Relaxed crystal structures

LiTlHPO3 (C2), relaxed in r2SCAN+rVV10:
{"group": "C2", "cell": {"a": 14.194, "b": 5.006, "c": 5.317, "beta": 90.73}, "sites": [["Li", "4c", 0.2483, 0, 0.1843], ["Tl", "4c", 0.0891, 0.0319, 0.7497], ["H", "4c", 0.0568, 0.6013, 0.2177], ["P", "4c", 0.1429, 0.4919, 0.3083], ["O", "4c", 0.1362, 0.1904, 0.268], ["O", "4c", 0.1494, 0.5633, 0.5871], ["O", "4c", 0.2202, 0.6218, 0.1512]]}

CuAlP2S6 (C2), relaxed in r2SCAN+rVV10:
{"group": "C2", "cell": {"a": 5.883, "b": 10.183, "c": 6.688, "beta": 106.94}, "sites": [["Cu", "2a", 0, 0, 0], ["Al", "2a", 0, 0.6607, 0], ["P", "4c", 0.0568, 0.3276, 0.1704], ["S", "4c", 0.2383, 0.4994, 0.2447], ["S", "4c", 0.2397, 0.6627, 0.7565], ["S", "4c", 0.2443, 0.8203, 0.2435]]}
